Relaxed structures from a DFT study of these cases:
- solid Cu(C9H15N2)2 (C9H15N2 has SMILES CCN=C(C)C=C1CCC[N-]1); molecular crystal, 2 formula units per primitive cell
- gaseous Cu(C9H15N2)2 (C9H15N2 has SMILES CCN=C(C)C=C1CCC[N-]1); 2 formula units per primitive cell

They can include metastable forms, forms that only their symmetry keeps from distorting, and reference structures, such as a clean host or a free molecule. Many lattices were held, and may come from another functional.

The crystal (Cu(C9H15N2)2, net moment 2 μB), relaxed in rev-vdW-DF2 with the lattice free:
{"group": "C2/c", "cell": {"a": 13.526, "b": 8.087, "c": 17.471, "beta": 107.32}, "sites": [["C", "8f", 0.0273, 0.0521, 0.1132], ["C", "8f", 0.0581, 0.4028, 0.8508], ["C", "8f", 0.0921, 0.0072, 0.6959], ["C", "8f", 0.1257, 0.3728, 0.9372], ["C", "8f", 0.1769, 0.3868, 0.3805], ["C", "8f", 0.2012, 0.1164, 0.317], ["C", "8f", 0.2217, 0.4772, 0.9408], ["C", "8f", 0.226, 0.4703, 0.1744], ["C", "8f", 0.2306, 0.24, 0.3769], ["Cu", "4e", 0, 0.2822, 0.25], ["H", "8f", 0.021, 0.0479, 0.5691], ["H", "8f", 0.0256, 0.3909, 0.6577], ["H", "8f", 0.0508, 0.1098, 0.7155], ["H", "8f", 0.0514, 0.0892, 0.3878], ["H", "8f", 0.0643, 0.1595, 0.0939], ["H", "8f", 0.0782, 0.3139, 0.8093], ["H", "8f", 0.0862, 0.422, 0.9795], ["H", "8f", 0.1424, 0.2412, 0.9509], ["H", "8f", 0.1631, 0.478, 0.1177], ["H", "8f", 0.1645, 0.0614, 0.6904], ["H", "8f", 0.1905, 0.4634, 0.2236], ["H", "8f", 0.1958, 0.2771, 0.5764], ["H", "8f", 0.222, 0.095, 0.0805], ["H", "8f", 0.233, 0.148, 0.8247], ["H", "8f", 0.2366, 0.0261, 0.4995], ["N", "8f", 0.0841, 0.4284, 0.3323], ["N", "8f", 0.1145, 0.1248, 0.256]]}

A free molecule (18 C, 1 Cu, 30 H and 4 N atoms, net moment 1 μB), relaxed in rev-vdW-DF2:
53
pbc="F F F"
H 3.321 -2.698 -0.623
H -3.268 2.831 -0.035
H 3.125 -0.493 -3.236
H 4.159 -1.601 -2.298
H 4.259 0.153 -2.034
H -2.6 1.808 -3.234
H -3.8 2.498 -2.111
H -3.885 0.783 -2.568
H 0.226 2.563 -0.655
H 1.927 2.74 -0.15
H 1.354 3.514 -1.656
H -1.793 -2.405 -1.498
H -0.041 -2.1 -1.625
H -0.97 -2.552 -3.078
H 2.212 -4.404 0.974
H 2.737 -3.311 2.272
H -2.474 3.748 2.25
H -3.159 2.255 2.924
H 0.969 1.271 -2.685
H 2.658 1.522 -2.231
H -2.231 -0.453 -3.03
H -0.5 -0.098 -3.083
H -1.025 -2.108 2.295
H 0.444 -1.672 3.202
H 0.59 1.019 3.062
H -0.987 0.311 3.489
H 0.645 -4.102 3.278
H -0.117 -4.271 1.674
H -1.275 2.527 4.47
H -0.279 3.28 3.196
C 2.536 -1.977 -0.393
C -2.505 2.054 0.017
C 2.5 -0.8 -1.173
C -2.312 1.271 -1.143
C 1.698 -2.294 0.684
C -1.855 1.901 1.249
N 1.598 0.162 -0.995
N -1.419 0.287 -1.215
N 0.645 -1.595 1.092
N -0.856 1.066 1.511
C 3.567 -0.679 -2.245
C -3.196 1.609 -2.329
C 1.262 2.619 -1.02
C -1.005 -1.977 -2.139
C 1.919 -3.519 1.557
C -2.247 2.697 2.483
C 1.649 1.373 -1.815
C -1.303 -0.509 -2.437
C 0.072 -2.201 2.302
C -0.498 1.136 2.934
C 0.57 -3.655 2.277
C -1.031 2.501 3.398
Cu -0.012 -0.03 0.145

A free molecule (18 C, 1 Cu, 30 H and 4 N atoms, net moment 1 μB), relaxed in rev-vdW-DF2:
53
pbc="F F F"
H 3.339 -2.671 -0.628
H -3.28 2.815 -0.061
H 3.14 -0.454 -3.229
H 4.179 -1.557 -2.29
H 4.262 0.197 -2.019
H -2.577 1.803 -3.256
H -3.794 2.479 -2.142
H -3.86 0.764 -2.605
H 1.373 3.541 -1.591
H 0.272 2.584 -0.565
H 1.991 2.739 -0.118
H -1.849 -2.398 -1.52
H -0.086 -2.138 -1.579
H -0.969 -2.573 -3.066
H 2.239 -4.391 0.959
H 2.757 -3.301 2.263
H -2.516 3.726 2.235
H -3.204 2.228 2.896
H 0.926 1.32 -2.638
H 2.635 1.542 -2.242
H -2.174 -0.436 -3.071
H -0.432 -0.135 -3.059
H -1.012 -2.122 2.289
H 0.453 -1.68 3.2
H 0.547 1.006 3.075
H -1.033 0.29 3.481
H 0.669 -4.11 3.264
H -0.091 -4.275 1.659
H -1.34 2.502 4.465
H -0.331 3.263 3.206
C 2.549 -1.957 -0.396
C -2.514 2.04 -0.004
C 2.508 -0.775 -1.17
C -2.305 1.261 -1.164
C 1.712 -2.284 0.679
C -1.878 1.885 1.235
N 1.597 0.177 -0.989
N -1.405 0.284 -1.227
N 0.655 -1.593 1.09
N -0.88 1.053 1.507
C 3.579 -0.64 -2.236
C -3.18 1.596 -2.357
C 1.295 2.637 -0.966
C -1.026 -1.993 -2.13
C 1.94 -3.51 1.547
C -2.289 2.675 2.467
C 1.639 1.399 -1.792
C -1.272 -0.518 -2.444
C 0.085 -2.207 2.297
C -0.539 1.119 2.934
C 0.592 -3.658 2.265
C -1.083 2.48 3.396
Cu -0.013 -0.03 0.146
